Relaxed point defects in Bi4Sb3Br21 (R3)

Each is one defect in a periodic cell, named by the atoms that it adds and removes. Nearby atoms may have rearranged, and its site needn't be the most stable one. Unless it was free, the lattice is the bulk crystal's, which may come from another functional.

Pb in place of one Bi atom (Bi7Br42PbSb6, charge -1), relaxed in r2SCAN+rVV10:
56
Lattice="9.1321 5.2724 6.5028 -9.1321 5.2724 6.5028 0 -10.5449 6.5028" pbc="T T T"
Pb 0.004 -0.002 0.278
Br 1.031 -4.649 4.872
Br -1.794 -1.242 4.897
Br 1.984 -0.923 4.891
Br -4.543 1.441 4.862
Br -0.2 2.188 4.887
Br 3.511 3.225 4.877
Sb -1.364 -3.761 6.697
Sb 3.934 0.693 6.696
Sb -2.572 3.057 6.697
Br -1.038 -5.944 8.056
Br -3.381 -2.861 8.103
Br 4.16 -1.504 8.105
Br 5.658 2.075 8.054
Br -4.627 3.86 8.061
Br -0.784 4.357 8.103
Br 3.109 -5.096 8.187
Br 0.474 -2.366 8.17
Br -5.963 -0.147 8.183
Br -2.291 0.771 8.167
Br 1.811 1.588 8.169
Br 2.85 5.236 8.18
Br 1.967 -9.009 8.327
Br -8.788 2.801 8.329
Br 6.821 6.204 8.317
Sb 1.409 -6.854 9.946
Bi -5.204 -4.59 9.928
Bi 6.578 -2.21 9.929
Bi 0.001 0 9.898
Sb -6.639 2.208 9.948
Sb 5.237 4.651 9.943
Bi -1.371 6.807 9.927
Br -6.834 -6.179 11.402
Br -2.894 -5.209 11.414
Br 0.795 -4.5 11.436
Br 8.771 -2.815 11.407
Br -1.684 -1.614 11.408
Br 2.244 -0.631 11.411
Br 5.963 0.111 11.41
Br -4.296 1.573 11.445
Br -0.562 2.273 11.401
Br 3.501 2.957 11.434
Br -3.078 5.123 11.404
Br -1.937 9.011 11.403
Br 4.816 -3.829 11.483
Br -5.73 -2.254 11.489
Br 0.914 6.106 11.494
Bi 2.553 -3.051 13.148
Bi -3.919 -0.682 13.149
Bi 1.364 3.741 13.146
Br -3.538 -3.096 14.667
Br 0.383 -2.14 14.713
Br 4.448 -1.515 14.668
Br -2.041 0.742 14.714
Br 1.663 1.396 14.703
Br -0.914 4.605 14.669
